Relaxed surfaces of Ti3Ta2C4 (C2/m)

Miller indices refer to the conventional cell with roughly a = 10.2 Å, b = 3.1 Å, c = 7.5 Å, beta = 119.4°. A slab's termination, or an adsorbate's site, needn't be the most stable one. Unless it was free, the lattice is the bulk crystal's, which may come from another functional.

A (001) slab with C2Ta2Ti beyond the crystal's formula (C14Ta8Ti10), relaxed in r2SCAN:
32
Lattice="3.1038 0 0 0 10.364 0 0 0 26.4374" pbc="T T F"
Ti 0 4.812 7.549
C 1.552 6.116 7.937
Ta 1.552 2.397 8.739
Ta 0 7.501 8.781
C 0 3.735 9.317
C 1.552 8.93 9.276
Ti 1.552 5.168 10.017
Ti 0 10.278 9.972
C 1.552 1.404 10.556
C 0 6.588 10.625
Ta 0 2.803 11.282
Ta 1.552 8.014 11.338
C 0 9.449 11.922
C 1.552 4.257 11.955
Ti 1.552 0.397 12.473
Ti 0 5.569 12.479
Ti 1.552 3.591 13.959
Ti 0 8.763 13.964
C 0 4.903 14.482
C 1.552 10.075 14.515
Ta 0 1.146 15.099
Ta 1.552 6.357 15.156
C 1.552 2.572 15.813
C 0 7.756 15.882
Ti 0 3.992 16.42
Ti 1.552 9.246 16.465
C 1.552 5.425 17.12
C 0 0.23 17.161
Ta 1.552 1.659 17.657
Ta 0 6.762 17.698
C 0 3.044 18.501
Ti 1.552 4.348 18.888

A (001) slab with Ti2 beyond the crystal's formula (C16Ta8Ti14), relaxed in r2SCAN:
38
Lattice="3.1038 0 0 0 10.364 0 0 0 29.413" pbc="T T F"
Ti 0 1.851 7.695
Ti 1.552 9.998 8.949
Ti 0 4.708 8.978
C 1.552 6.06 9.36
C 0 0.905 9.479
Ta 0 7.421 10.11
Ta 1.552 2.315 10.215
C 1.552 8.939 10.736
C 0 3.77 10.82
Ti 0 10.355 11.436
Ti 1.552 5.167 11.473
C 1.552 1.412 12.14
C 0 6.61 12.065
Ta 1.552 8.057 12.692
Ta 0 2.875 12.755
C 1.552 4.281 13.431
C 0 9.441 13.419
Ti 1.552 0.395 13.963
Ti 0 5.596 13.964
Ti 1.552 3.564 15.449
Ti 0 8.765 15.45
C 0 4.879 15.982
C 1.552 10.083 15.994
Ta 0 1.102 16.721
Ta 1.552 6.285 16.658
C 1.552 2.55 17.347
C 0 7.748 17.273
Ti 0 3.993 17.94
Ti 1.552 9.169 17.977
C 1.552 5.389 18.593
C 0 0.221 18.677
Ta 0 6.845 19.198
Ta 1.552 1.739 19.303
C 1.552 8.255 19.934
C 0 3.1 20.053
Ti 1.552 4.452 20.435
Ti 0 9.526 20.464
Ti 1.552 7.309 21.718
